Relaxed structures from a DFT study of CH2 adsorbed on Si-terminated HfSi(210) (axes b < c < a)

They can include metastable forms and reference structures, such as a clean host or a free molecule. Learned potentials proposed many of the starting structures, and made any amorphous part.

A slab (CH2Hf24Si24), relaxed in rev-vdW-DF2 with the first 20 atoms held:
51
Lattice="11.48 0 0 -4.7718 9.3161 0 0 0 22.5" pbc="T T F"
Si 0.788 1.233 6
Si 4.815 4.577 6
Si -1.598 5.891 6
Si 2.429 9.235 6
Hf 9.566 1.217 6.156
Hf 3.223 2.393 6.156
Hf 7.18 5.875 6.156
Hf 0.837 7.051 6.156
Hf 6.514 2.595 6.669
Hf 0.172 3.771 6.669
Hf 4.129 7.253 6.669
Hf -2.214 8.428 6.669
Si 4.923 0.411 6.825
Si 8.95 3.754 6.825
Si 2.537 5.069 6.825
Si 6.564 8.412 6.825
Si 2.329 3.303 8.543
Si 7.395 4.618 8.543
Si -0.057 7.961 8.543
Si 5.009 9.276 8.543
Hf 4.682 4.619 8.747
Hf 0.735 1.107 8.759
Hf -1.649 5.769 8.769
Hf 2.304 9.288 8.75
Hf 4.031 1.338 9.245
Hf 1.639 5.987 9.237
Hf 6.796 7.138 9.245
Hf 9.165 2.486 9.272
Si 4.06 7.193 9.341
Si 6.442 2.541 9.364
Si 0.068 3.753 9.361
Si -2.311 8.42 9.35
Hf 2.251 3.335 11.182
Hf 7.336 4.573 11.177
Hf -0.155 7.999 11.18
Hf 4.918 9.208 11.225
Si -0.141 2.094 11.319
Si 2.527 7.929 11.255
Si 4.949 3.324 11.362
Si -2.547 6.755 11.355
Hf 1.589 0.108 11.623
Hf 6.798 1.239 11.646
Hf -0.768 4.8 11.632
Hf 4.355 5.909 11.61
Si 4.006 1.187 12.066
Si 1.627 5.838 12.068
Si 6.628 7.246 12.056
Si 9.048 2.767 12.153
C 8.666 1.113 13.026
H 9.529 0.655 13.555
H 7.841 1.108 13.779

A slab (CH2Hf24Si24), relaxed in rev-vdW-DF2 with the first 20 atoms held:
51
Lattice="11.48 0 0 -4.7718 9.3161 0 0 0 22.5" pbc="T T F"
Si 0.788 1.233 6
Si 4.815 4.577 6
Si -1.598 5.891 6
Si 2.429 9.235 6
Hf 9.566 1.217 6.156
Hf 3.223 2.393 6.156
Hf 7.18 5.875 6.156
Hf 0.837 7.051 6.156
Hf 6.514 2.595 6.669
Hf 0.172 3.771 6.669
Hf 4.129 7.253 6.669
Hf -2.214 8.428 6.669
Si 4.923 0.411 6.825
Si 8.95 3.754 6.825
Si 2.537 5.069 6.825
Si 6.564 8.412 6.825
Si 2.329 3.303 8.543
Si 7.395 4.618 8.543
Si -0.057 7.961 8.543
Si 5.009 9.276 8.543
Hf 4.684 4.61 8.748
Hf 0.737 1.104 8.768
Hf -1.647 5.761 8.751
Hf 2.303 9.272 8.758
Hf 4.031 1.336 9.244
Hf 1.638 5.993 9.248
Hf 6.789 7.138 9.23
Hf 9.187 2.505 9.268
Si 4.064 7.175 9.349
Si -2.309 8.422 9.34
Si 6.456 2.529 9.354
Si 0.094 3.758 9.351
Hf 2.259 3.329 11.19
Hf 7.461 4.511 11.225
Hf -0.133 7.999 11.178
Hf 5.018 9.133 11.19
Si -0.127 2.065 11.317
Si 4.983 3.322 11.341
Si -2.536 6.794 11.254
Si 2.578 7.96 11.358
Hf 1.589 0.086 11.627
Hf 6.699 1.201 11.598
Hf -0.841 4.756 11.626
Hf 4.364 5.893 11.618
Si 3.984 1.182 12.066
Si 9.046 2.333 12.116
Si 1.602 5.826 12.058
Si 6.679 7.183 12.053
C 9.021 3.97 13.077
H -1.572 4.286 13.695
H 8.167 4.062 13.77

A slab (CH2Hf24Si24), relaxed in rev-vdW-DF2 with the first 20 atoms held:
51
Lattice="11.48 0 0 -4.7718 9.3161 0 0 0 22.5" pbc="T T F"
Si 0.788 1.233 6
Si 4.815 4.577 6
Si -1.598 5.891 6
Si 2.429 9.235 6
Hf 9.566 1.217 6.156
Hf 3.223 2.393 6.156
Hf 7.18 5.875 6.156
Hf 0.837 7.051 6.156
Hf 6.514 2.595 6.669
Hf 0.172 3.771 6.669
Hf 4.129 7.253 6.669
Hf -2.214 8.428 6.669
Si 4.923 0.411 6.825
Si 8.95 3.754 6.825
Si 2.537 5.069 6.825
Si 6.564 8.412 6.825
Si 2.329 3.303 8.543
Si 7.395 4.618 8.543
Si -0.057 7.961 8.543
Si 5.009 9.276 8.543
Hf -1.651 5.768 8.744
Hf 0.737 1.109 8.762
Hf 4.683 4.615 8.752
Hf 2.302 9.281 8.759
Hf 4.023 1.336 9.243
Hf 1.647 6.002 9.234
Hf 6.79 7.137 9.246
Hf 9.185 2.519 9.296
Si -2.31 8.419 9.347
Si 6.444 2.532 9.355
Si 0.087 3.771 9.366
Si 4.061 7.189 9.351
Hf 2.231 3.333 11.186
Hf 7.337 4.53 11.177
Hf -0.153 7.998 11.183
Hf 4.989 9.157 11.19
Si -0.145 2.042 11.272
Si -2.545 6.729 11.298
Si 4.929 3.318 11.353
Si 2.558 7.977 11.355
Hf 1.578 0.07 11.63
Hf 6.687 1.229 11.618
Hf 4.347 5.898 11.62
Hf -0.823 4.718 11.735
Si 1.606 5.85 12.05
Si 3.966 1.184 12.069
Si 9.001 2.426 12.145
Si 6.65 7.187 12.061
C -1.873 3.727 13.439
H 8.766 4.159 14.006
H -1.2 3.212 14.149
